Relaxed structures from a DFT study of the etch step HCl(g) → Cl (on 1 Hf) + H (on 1 O) (HCl splitting its H-Cl bond, starting over Hf and O) on hydroxylated monoclinic HfO2(-111), with 2.3 terminal OH and 2.3 bridging OH per nm²

They can include metastable forms and reference structures, such as a clean host or a free molecule. Learned potentials proposed many of the starting structures, and made any amorphous part.

A slab (ClH13Hf36O78), relaxed in r2SCAN+rVV10 with the first 45 atoms held:
128
Lattice="11.8704 0 0 -4.9449 11.0328 0 0 0 27.5" pbc="T T F"
H 5.751 0.775 6.004
H 0.148 4.439 6
H 6.411 8.122 6.001
O 6.536 0.742 6.556
O 0.933 4.409 6.553
O 7.196 8.091 6.554
H 7.313 2.317 6.789
H 1.708 5.995 6.787
H -3.897 9.674 6.787
O 7.827 3.063 7.194
O 2.221 6.74 7.193
O -3.384 10.418 7.194
O 10.59 0.437 7.717
O 4.985 4.115 7.717
O -0.62 7.793 7.717
O 4.18 0.523 7.891
O -1.425 4.201 7.891
O 4.84 7.878 7.891
O 1.743 1.992 8.309
Hf 9.5 2.307 8.263
O 8.008 5.67 8.308
Hf 3.895 5.984 8.263
O 2.403 9.348 8.307
Hf -1.71 9.662 8.263
Hf 6.26 0.164 8.485
O 8.253 0.694 8.528
Hf 3.756 2.563 8.468
Hf 0.655 3.841 8.484
O 2.648 4.372 8.528
Hf -1.849 6.241 8.467
Hf 6.92 7.519 8.484
O -2.957 8.05 8.527
Hf 4.416 9.918 8.467
Hf 0.508 0.409 8.787
Hf 6.774 4.087 8.787
Hf 1.168 7.764 8.787
O 5.817 2.115 9.188
O 0.213 5.793 9.187
O 6.478 9.47 9.187
O -0.555 2.245 9.378
O 5.71 5.923 9.378
O 0.105 9.6 9.378
O 8.502 3.201 9.728
O 2.897 6.879 9.728
O -2.708 10.556 9.728
O 3.701 2.768 10.435
O -1.905 6.446 10.434
O 4.36 10.129 10.438
O 6.618 0.148 10.792
O 1.008 3.827 10.785
O 7.27 7.508 10.787
O 0.204 0.3 10.94
O 6.469 3.976 10.939
O 0.866 7.653 10.939
Hf 5.493 1.975 11.298
Hf -0.113 5.655 11.296
Hf 6.144 9.338 11.306
Hf -0.269 2.278 11.542
Hf 5.997 5.958 11.545
Hf 0.397 9.633 11.547
O 4.228 0.412 11.614
O -1.384 4.094 11.611
O 4.881 7.768 11.615
O 9.628 1.684 11.692
Hf 8.507 3.499 11.749
O 4.02 5.358 11.677
O -1.582 9.035 11.677
Hf -2.696 10.846 11.748
Hf 2.904 7.171 11.755
Hf 8.369 0.113 12.003
Hf 2.757 3.797 11.985
Hf -2.851 7.474 11.982
O 1.778 1.791 12.347
O 8.028 5.48 12.348
O 2.43 9.145 12.36
O 7.238 1.949 12.511
O 1.629 5.625 12.508
O -3.972 9.307 12.503
O -1.055 6.681 12.85
O 4.55 3.005 12.851
O 5.202 10.346 12.871
O -0.247 2.577 13.566
O 5.981 6.222 13.578
O 0.382 9.89 13.579
O 8.789 3.554 13.909
O 3.194 7.193 13.923
O -2.393 10.884 13.915
O 2.425 3.656 14.085
O -3.184 7.34 14.077
O 3.078 11.003 14.101
Hf 1.483 1.676 14.486
Hf 7.726 5.372 14.51
Hf 2.129 9.03 14.517
O 5.59 1.396 14.755
Hf 7.587 1.933 14.797
Hf 4.492 3.212 14.816
O -0.007 5.067 14.755
Hf 1.984 5.595 14.816
Hf -1.11 6.894 14.812
O 6.254 8.752 14.767
Hf -3.621 9.283 14.796
O 0.25 0.104 14.939
Hf 5.144 10.564 14.859
Hf -1.28 3.487 14.999
O 6.503 3.777 15.006
Hf 5.001 7.147 15.046
O 0.903 7.443 15.021
Hf -0.595 10.821 15.041
O 9.662 1.603 15.32
O 4.055 5.245 15.417
O -1.543 8.924 15.398
O 3.252 1.664 15.58
O -2.346 5.353 15.567
O 3.911 8.997 15.582
O 0.344 2.642 16.145
O 6.681 6.394 16.102
O 1.079 10.067 16.103
H 7.2 7.143 16.501
H 1.603 10.815 16.499
H 0.87 3.384 16.551
O 7.348 1.319 16.72
O 1.692 4.939 16.726
O -3.882 8.678 16.718
H -0.456 1.184 17.17
H 8.14 1.244 17.26
H 2.476 4.905 17.281
H -3.092 8.639 17.264
Cl 10.8 0.161 17.726

A slab (ClH13Hf36O78), relaxed in r2SCAN+rVV10 with the first 45 atoms held:
128
Lattice="11.8704 0 0 -4.9449 11.0328 0 0 0 27.5" pbc="T T F"
H 5.751 0.775 6.004
H 0.148 4.439 6
H 6.411 8.122 6.001
O 6.536 0.742 6.556
O 0.933 4.409 6.553
O 7.196 8.091 6.554
H 7.313 2.317 6.789
H 1.708 5.995 6.787
H -3.897 9.674 6.787
O 7.827 3.063 7.194
O 2.221 6.74 7.193
O -3.384 10.418 7.194
O 10.59 0.437 7.717
O 4.985 4.115 7.717
O -0.62 7.793 7.717
O 4.18 0.523 7.891
O -1.425 4.201 7.891
O 4.84 7.878 7.891
O 1.743 1.992 8.309
Hf 9.5 2.307 8.263
O 8.008 5.67 8.308
Hf 3.895 5.984 8.263
O 2.403 9.348 8.307
Hf -1.71 9.662 8.263
Hf 6.26 0.164 8.485
O 8.253 0.694 8.528
Hf 3.756 2.563 8.468
Hf 0.655 3.841 8.484
O 2.648 4.372 8.528
Hf -1.849 6.241 8.467
Hf 6.92 7.519 8.484
O -2.957 8.05 8.527
Hf 4.416 9.918 8.467
Hf 0.508 0.409 8.787
Hf 6.774 4.087 8.787
Hf 1.168 7.764 8.787
O 5.817 2.115 9.188
O 0.213 5.793 9.187
O 6.478 9.47 9.187
O -0.555 2.245 9.378
O 5.71 5.923 9.378
O 0.105 9.6 9.378
O 8.502 3.201 9.728
O 2.897 6.879 9.728
O -2.708 10.556 9.728
O 3.7 2.768 10.434
O -1.904 6.452 10.438
O 4.361 10.122 10.435
O 6.614 0.149 10.785
O 1.005 3.83 10.787
O 7.278 7.503 10.792
O 0.204 0.298 10.939
O 6.471 3.976 10.94
O 0.864 7.655 10.94
Hf 5.492 1.978 11.296
Hf -0.121 5.66 11.306
Hf 6.153 9.331 11.297
Hf -0.268 2.281 11.545
Hf 6.002 5.955 11.548
Hf 0.392 9.633 11.542
O 4.221 0.416 11.612
O -1.384 4.091 11.615
O 4.888 7.767 11.615
O 9.625 1.68 11.678
O 4.023 5.358 11.676
Hf 2.91 7.168 11.748
O -1.582 9.04 11.693
Hf -2.703 10.854 11.749
Hf 8.51 3.493 11.755
Hf 8.362 0.12 11.985
Hf 2.754 3.797 11.982
Hf -2.842 7.468 12.003
O 1.763 1.802 12.348
O 2.437 9.146 12.347
O 8.035 5.468 12.36
O 7.234 1.947 12.509
O 1.633 5.629 12.503
O -3.972 9.305 12.511
O 4.55 3.004 12.85
O -1.062 6.67 12.871
O 5.21 10.36 12.851
O -0.284 2.544 13.578
O 5.987 6.212 13.579
O 0.413 9.932 13.566
O 8.799 3.516 13.923
O 3.212 7.207 13.915
O -2.422 10.909 13.909
O 2.422 3.663 14.078
O -3.188 7.326 14.101
O 3.085 11.011 14.085
Hf 1.461 1.694 14.51
Hf 7.735 5.352 14.517
Hf 2.143 9.031 14.486
O 5.598 1.388 14.754
Hf 7.589 1.918 14.816
Hf 4.494 3.217 14.812
O -0.011 5.074 14.767
Hf 1.984 5.605 14.796
O 6.25 8.75 14.754
Hf -3.624 9.288 14.797
Hf 5.152 10.568 14.816
Hf -1.121 6.887 14.859
O 0.911 7.459 14.937
O 0.238 0.099 15.005
Hf -1.264 3.47 15.046
O 6.509 3.764 15.022
Hf 5.01 7.143 15.041
Hf -0.62 10.841 14.998
O -1.548 8.958 15.318
O 9.66 1.567 15.417
O 4.063 5.246 15.398
O 3.259 1.675 15.567
O -2.354 5.32 15.582
O 3.912 9.02 15.58
O 0.416 2.715 16.102
O 6.684 6.39 16.103
O 1.005 9.995 16.145
H 0.934 3.465 16.501
H 7.208 7.137 16.499
H 1.531 10.738 16.552
O 7.297 1.259 16.725
O 1.724 4.998 16.718
O -3.862 8.675 16.72
H 0.212 8.546 17.166
H 8.079 1.228 17.282
H 2.513 4.959 17.265
H -3.071 8.603 17.262
Cl -0.403 7.525 17.728

A slab (ClH13Hf36O78), relaxed in r2SCAN+rVV10 with the first 45 atoms held:
128
Lattice="11.8704 0 0 -4.9449 11.0328 0 0 0 27.5" pbc="T T F"
H 5.751 0.775 6.004
H 0.148 4.439 6
H 6.411 8.122 6.001
O 6.536 0.742 6.556
O 0.933 4.409 6.553
O 7.196 8.091 6.554
H 7.313 2.317 6.789
H 1.708 5.995 6.787
H -3.897 9.674 6.787
O 7.827 3.063 7.194
O 2.221 6.74 7.193
O -3.384 10.418 7.194
O 10.59 0.437 7.717
O 4.985 4.115 7.717
O -0.62 7.793 7.717
O 4.18 0.523 7.891
O -1.425 4.201 7.891
O 4.84 7.878 7.891
O 1.743 1.992 8.309
Hf 9.5 2.307 8.263
O 8.008 5.67 8.308
Hf 3.895 5.984 8.263
O 2.403 9.348 8.307
Hf -1.71 9.662 8.263
Hf 6.26 0.164 8.485
O 8.253 0.694 8.528
Hf 3.756 2.563 8.468
Hf 0.655 3.841 8.484
O 2.648 4.372 8.528
Hf -1.849 6.241 8.467
Hf 6.92 7.519 8.484
O -2.957 8.05 8.527
Hf 4.416 9.918 8.467
Hf 0.508 0.409 8.787
Hf 6.774 4.087 8.787
Hf 1.168 7.764 8.787
O 5.817 2.115 9.188
O 0.213 5.793 9.187
O 6.478 9.47 9.187
O -0.555 2.245 9.378
O 5.71 5.923 9.378
O 0.105 9.6 9.378
O 8.502 3.201 9.728
O 2.897 6.879 9.728
O -2.708 10.556 9.728
O 3.701 2.768 10.436
O -1.905 6.446 10.434
O 4.361 10.129 10.438
O 6.618 0.149 10.792
O 1.008 3.827 10.785
O 7.27 7.508 10.786
O 0.204 0.3 10.941
O 6.469 3.976 10.94
O 0.865 7.653 10.939
Hf 5.492 1.975 11.298
Hf -0.113 5.655 11.296
Hf 6.144 9.339 11.306
Hf -0.269 2.278 11.542
Hf 5.997 5.959 11.545
Hf 0.397 9.633 11.548
O 4.228 0.411 11.613
O -1.385 4.094 11.61
O 4.881 7.768 11.615
O 9.628 1.685 11.693
Hf 8.507 3.5 11.749
O 4.02 5.358 11.677
O -1.582 9.035 11.676
Hf -2.695 10.845 11.748
Hf 2.905 7.171 11.756
Hf 8.369 0.113 12.003
Hf 2.757 3.798 11.985
Hf -2.851 7.474 11.982
O 1.778 1.79 12.347
O 8.027 5.481 12.347
O 2.429 9.145 12.359
O 7.238 1.95 12.513
O 1.629 5.625 12.508
O -3.972 9.306 12.503
O 4.549 3.004 12.852
O -1.055 6.68 12.851
O 5.201 10.347 12.87
O -0.245 2.58 13.564
O 5.982 6.225 13.579
O 0.383 9.89 13.58
O 8.788 3.556 13.909
O 3.194 7.196 13.924
O -2.39 10.885 13.913
O 2.425 3.655 14.085
O -3.184 7.341 14.077
O 3.076 11.001 14.1
Hf 1.486 1.674 14.481
Hf 7.725 5.373 14.51
Hf 2.131 9.03 14.518
O 5.589 1.395 14.756
Hf 7.586 1.934 14.795
Hf 4.49 3.213 14.817
O -0.006 5.066 14.757
Hf 1.983 5.594 14.818
Hf -1.11 6.895 14.813
O 6.254 8.753 14.766
Hf -3.622 9.282 14.794
O 0.251 0.105 14.928
Hf 5.145 10.567 14.859
Hf -1.282 3.488 14.996
O 6.503 3.777 15.004
Hf 5.001 7.149 15.048
O 0.904 7.442 15.023
Hf -0.594 10.82 15.043
O 9.662 1.602 15.308
O 4.053 5.245 15.418
O -1.542 8.924 15.398
O 3.25 1.664 15.58
O -2.346 5.354 15.566
O 3.913 8.999 15.584
O 0.338 2.634 16.149
O 6.681 6.394 16.103
O 1.08 10.067 16.105
H 7.2 7.144 16.503
H 1.605 10.813 16.501
H 0.865 3.373 16.559
O 7.354 1.321 16.718
O 1.69 4.929 16.725
O -3.883 8.677 16.715
H -0.411 1.263 17.147
H 8.147 1.25 17.258
H 2.472 4.902 17.283
H -3.094 8.643 17.262
Cl 10.85 0.245 17.735

A slab (ClH13Hf36O78), relaxed in r2SCAN+rVV10 with the first 45 atoms held:
128
Lattice="11.8704 0 0 -4.9449 11.0328 0 0 0 27.5" pbc="T T F"
H 5.751 0.775 6.004
H 0.148 4.439 6
H 6.411 8.122 6.001
O 6.536 0.742 6.556
O 0.933 4.409 6.553
O 7.196 8.091 6.554
H 7.313 2.317 6.789
H 1.708 5.995 6.787
H -3.897 9.674 6.787
O 7.827 3.063 7.194
O 2.221 6.74 7.193
O -3.384 10.418 7.194
O 10.59 0.437 7.717
O 4.985 4.115 7.717
O -0.62 7.793 7.717
O 4.18 0.523 7.891
O -1.425 4.201 7.891
O 4.84 7.878 7.891
O 1.743 1.992 8.309
Hf 9.5 2.307 8.263
O 8.008 5.67 8.308
Hf 3.895 5.984 8.263
O 2.403 9.348 8.307
Hf -1.71 9.662 8.263
Hf 6.26 0.164 8.485
O 8.253 0.694 8.528
Hf 3.756 2.563 8.468
Hf 0.655 3.841 8.484
O 2.648 4.372 8.528
Hf -1.849 6.241 8.467
Hf 6.92 7.519 8.484
O -2.957 8.05 8.527
Hf 4.416 9.918 8.467
Hf 0.508 0.409 8.787
Hf 6.774 4.087 8.787
Hf 1.168 7.764 8.787
O 5.817 2.115 9.188
O 0.213 5.793 9.187
O 6.478 9.47 9.187
O -0.555 2.245 9.378
O 5.71 5.923 9.378
O 0.105 9.6 9.378
O 8.502 3.201 9.728
O 2.897 6.879 9.728
O -2.708 10.556 9.728
O 3.694 2.762 10.434
O -1.91 6.424 10.431
O 4.354 10.117 10.432
O 6.613 0.147 10.791
O 0.998 3.821 10.795
O 7.277 7.487 10.783
O 0.204 0.307 10.941
O 6.474 3.974 10.937
O 0.871 7.659 10.935
Hf 5.488 1.98 11.297
Hf -0.111 5.651 11.292
Hf 6.159 9.322 11.278
Hf 5.998 5.943 11.544
Hf 0.39 9.632 11.545
O 4.226 0.415 11.624
Hf -0.275 2.28 11.604
O 4.891 7.761 11.613
O 9.624 1.671 11.679
O -1.377 4.088 11.657
O 4.019 5.359 11.665
Hf 2.91 7.171 11.749
O -1.587 9.043 11.662
Hf -2.706 10.86 11.747
Hf 8.522 3.48 11.76
Hf 8.357 0.116 11.986
Hf 2.749 3.802 11.981
Hf -2.844 7.481 11.967
O 1.757 1.804 12.366
O 8.051 5.442 12.376
O 2.438 9.15 12.366
O 7.239 1.957 12.504
O 1.63 5.631 12.497
O -3.974 9.317 12.478
O 4.543 3.017 12.834
O -1.033 6.71 12.823
O 5.213 10.336 12.819
O 5.985 6.185 13.57
O 0.38 9.869 13.579
O -0.333 2.489 13.655
O 3.205 7.184 13.916
O -2.407 10.87 13.912
O 8.834 3.458 14.026
O -3.178 7.371 14.035
O 2.424 3.667 14.079
O 3.127 11.029 14.095
Hf 1.436 1.677 14.509
Hf 7.741 5.349 14.508
Hf 2.137 9.033 14.508
O 5.587 1.384 14.663
O 6.274 8.688 14.699
Hf 7.53 1.929 14.828
Hf 4.471 3.208 14.796
O -0.001 5.101 14.764
Hf 1.997 5.605 14.821
Hf -1.096 6.952 14.776
Hf -3.599 9.27 14.798
Hf 5.196 10.438 14.767
O 0.244 0.047 15.011
O 6.485 3.768 14.976
Hf 5.008 7.095 15.038
O 0.926 7.464 15.005
Hf -0.608 10.83 15.025
Hf -1.245 3.598 15.202
O 4.067 5.23 15.408
O -1.544 8.943 15.413
O 9.711 1.403 15.533
O -2.332 5.471 15.474
O 3.275 1.652 15.557
O 3.94 8.969 15.568
O 0.513 2.714 16.075
O 6.696 6.368 16.089
O 1.087 10.082 16.088
H 9.767 1.517 16.5
H 7.211 7.12 16.492
H 1.586 10.797 16.548
H 0.998 3.405 16.582
O 7.237 1.41 16.745
O 7.955 8.657 16.71
O 1.732 5.072 16.752
H 2.502 5.065 17.325
H -3.159 8.622 17.301
H 7.763 1.749 17.477
Cl 9.765 3.42 17.57

A slab (ClH13Hf36O78), relaxed in r2SCAN+rVV10 with the first 45 atoms held:
128
Lattice="11.8704 0 0 -4.9449 11.0328 0 0 0 27.5" pbc="T T F"
H 5.751 0.775 6.004
H 0.148 4.439 6
H 6.411 8.122 6.001
O 6.536 0.742 6.556
O 0.933 4.409 6.553
O 7.196 8.091 6.554
H 7.313 2.317 6.789
H 1.708 5.995 6.787
H -3.897 9.674 6.787
O 7.827 3.063 7.194
O 2.221 6.74 7.193
O -3.384 10.418 7.194
O 10.59 0.437 7.717
O 4.985 4.115 7.717
O -0.62 7.793 7.717
O 4.18 0.523 7.891
O -1.425 4.201 7.891
O 4.84 7.878 7.891
O 1.743 1.992 8.309
Hf 9.5 2.307 8.263
O 8.008 5.67 8.308
Hf 3.895 5.984 8.263
O 2.403 9.348 8.307
Hf -1.71 9.662 8.263
Hf 6.26 0.164 8.485
O 8.253 0.694 8.528
Hf 3.756 2.563 8.468
Hf 0.655 3.841 8.484
O 2.648 4.372 8.528
Hf -1.849 6.241 8.467
Hf 6.92 7.519 8.484
O -2.957 8.05 8.527
Hf 4.416 9.918 8.467
Hf 0.508 0.409 8.787
Hf 6.774 4.087 8.787
Hf 1.168 7.764 8.787
O 5.817 2.115 9.188
O 0.213 5.793 9.187
O 6.478 9.47 9.187
O -0.555 2.245 9.378
O 5.71 5.923 9.378
O 0.105 9.6 9.378
O 8.502 3.201 9.728
O 2.897 6.879 9.728
O -2.708 10.556 9.728
O 3.695 2.771 10.434
O -1.91 6.423 10.43
O 4.356 10.123 10.431
O 6.614 0.15 10.79
O 1 3.82 10.797
O 7.277 7.486 10.781
O 0.204 0.309 10.942
O 6.473 3.975 10.938
O 0.87 7.66 10.937
Hf 5.486 1.982 11.296
Hf -0.106 5.649 11.289
Hf 6.158 9.321 11.277
Hf 5.996 5.945 11.546
Hf 0.392 9.634 11.544
O 4.224 0.414 11.611
Hf -0.273 2.282 11.607
O 4.888 7.762 11.603
O 9.628 1.672 11.688
O -1.375 4.086 11.654
O 4.019 5.36 11.675
O -1.583 9.039 11.668
Hf -2.704 10.856 11.743
Hf 8.523 3.48 11.76
Hf 2.908 7.171 11.752
Hf 8.357 0.118 11.985
Hf 2.748 3.806 11.992
Hf -2.845 7.478 11.963
O 1.761 1.801 12.361
O 8.052 5.44 12.373
O 2.44 9.155 12.362
O 7.239 1.959 12.504
O 1.628 5.632 12.5
O -3.974 9.315 12.476
O 4.536 3.008 12.837
O -1.041 6.688 12.821
O 5.212 10.332 12.818
O 5.999 6.213 13.567
O 0.389 9.895 13.574
O -0.314 2.51 13.665
O 3.21 7.199 13.92
O -2.399 10.87 13.906
O 8.845 3.458 14.028
O -3.175 7.372 14.032
O 8.079 0.003 14.095
O 2.415 3.663 14.097
Hf 1.46 1.667 14.494
Hf 7.739 5.352 14.503
Hf 2.143 9.04 14.504
O 5.594 1.382 14.68
O 6.276 8.689 14.705
Hf 7.535 1.932 14.828
Hf 4.473 3.206 14.799
O 0.014 5.115 14.839
Hf 2.021 5.626 14.845
Hf -1.1 6.955 14.765
Hf -3.6 9.269 14.794
Hf 5.2 10.44 14.766
O 0.909 7.487 14.945
O 0.248 0.044 14.992
O 6.493 3.768 14.961
Hf -0.602 10.829 15.03
Hf 5.008 7.094 15.051
Hf -1.239 3.605 15.203
O 4.097 5.206 15.336
O -1.543 8.942 15.413
O 9.714 1.415 15.544
O -2.337 5.467 15.474
O 3.273 1.64 15.567
O 3.945 8.978 15.568
O 0.513 2.668 16.069
O 6.701 6.365 16.091
O 1.09 10.079 16.095
H 9.776 1.509 16.511
H 7.215 7.115 16.496
H 1.59 10.791 16.556
O 7.959 8.664 16.71
O 7.252 1.438 16.754
H 0.942 3.06 16.836
O 1.942 5.502 16.822
H 1.166 5.719 17.343
H -3.15 8.633 17.295
H 7.768 1.769 17.495
Cl 9.898 3.452 17.611

A slab (ClH13Hf36O78), relaxed in r2SCAN+rVV10 with the first 45 atoms held:
128
Lattice="11.8704 0 0 -4.9449 11.0328 0 0 0 27.5" pbc="T T F"
H 5.751 0.775 6.004
H 0.148 4.439 6
H 6.411 8.122 6.001
O 6.536 0.742 6.556
O 0.933 4.409 6.553
O 7.196 8.091 6.554
H 7.313 2.317 6.789
H 1.708 5.995 6.787
H -3.897 9.674 6.787
O 7.827 3.063 7.194
O 2.221 6.74 7.193
O -3.384 10.418 7.194
O 10.59 0.437 7.717
O 4.985 4.115 7.717
O -0.62 7.793 7.717
O 4.18 0.523 7.891
O -1.425 4.201 7.891
O 4.84 7.878 7.891
O 1.743 1.992 8.309
Hf 9.5 2.307 8.263
O 8.008 5.67 8.308
Hf 3.895 5.984 8.263
O 2.403 9.348 8.307
Hf -1.71 9.662 8.263
Hf 6.26 0.164 8.485
O 8.253 0.694 8.528
Hf 3.756 2.563 8.468
Hf 0.655 3.841 8.484
O 2.648 4.372 8.528
Hf -1.849 6.241 8.467
Hf 6.92 7.519 8.484
O -2.957 8.05 8.527
Hf 4.416 9.918 8.467
Hf 0.508 0.409 8.787
Hf 6.774 4.087 8.787
Hf 1.168 7.764 8.787
O 5.817 2.115 9.188
O 0.213 5.793 9.187
O 6.478 9.47 9.187
O -0.555 2.245 9.378
O 5.71 5.923 9.378
O 0.105 9.6 9.378
O 8.502 3.201 9.728
O 2.897 6.879 9.728
O -2.708 10.556 9.728
O 3.709 2.767 10.435
O -1.921 6.412 10.432
O 4.354 10.123 10.431
O 6.619 0.167 10.804
O 1.004 3.823 10.784
O 7.262 7.492 10.782
O 0.2 0.3 10.936
O 6.469 3.976 10.931
O 0.862 7.647 10.936
Hf 5.498 1.988 11.304
Hf -0.119 5.652 11.297
Hf 6.146 9.325 11.289
Hf 5.986 5.947 11.542
Hf 0.396 9.632 11.543
O 4.237 0.413 11.621
Hf -0.261 2.269 11.567
O 4.876 7.76 11.63
O 9.631 1.691 11.697
O -1.369 4.083 11.653
O 4.004 5.355 11.669
O -1.581 9.031 11.65
Hf -2.693 10.844 11.739
Hf 8.53 3.511 11.756
Hf 2.893 7.161 11.756
Hf 8.363 0.125 11.993
Hf 2.746 3.79 11.983
Hf -2.85 7.478 11.964
O 1.797 1.788 12.323
O 2.428 9.14 12.341
O 8.008 5.461 12.367
O 7.271 2.001 12.53
O 1.6 5.609 12.525
O -3.974 9.311 12.475
O 4.545 3.015 12.844
O -1.047 6.697 12.84
O 5.199 10.349 12.824
O -0.247 2.458 13.608
O 5.951 6.175 13.584
O 0.362 9.848 13.575
O 3.145 7.177 13.922
O -2.39 10.857 13.902
O -3.189 7.348 14.023
O 2.399 3.639 14.077
O 8.87 3.663 14.099
O 3.045 10.985 14.067
Hf 1.51 1.628 14.479
Hf 7.661 5.405 14.525
Hf 2.124 9.032 14.495
O 5.618 1.387 14.699
O 6.244 8.693 14.686
Hf 7.607 1.939 14.823
Hf 4.492 3.208 14.805
Hf 1.921 5.562 14.827
Hf -1.1 6.979 14.803
Hf -3.638 9.266 14.796
Hf 5.15 10.51 14.783
O -0.178 5.071 14.887
O 0.245 0.048 14.978
O 6.489 3.78 14.996
Hf 4.948 7.137 15.037
O 0.889 7.438 15.018
Hf -0.583 10.833 15.033
Hf -1.2 3.291 15.181
O 9.669 1.445 15.271
O 4.006 5.233 15.39
O -1.563 8.947 15.419
O 3.303 1.64 15.556
O 3.91 8.985 15.566
O -2.567 5.863 15.855
O 0.576 2.602 16.085
O 6.58 6.394 16.122
O 1.082 10.063 16.089
H 7.118 7.138 16.511
H 1.606 10.795 16.507
H 1.027 3.346 16.558
O 7.303 1.337 16.717
O 1.697 4.975 16.747
H 9.446 5.305 16.653
O 7.912 8.664 16.705
H 8.023 1.47 17.343
H 2.489 4.964 17.29
H -3.188 8.599 17.276
Cl 9.778 3.541 17.528
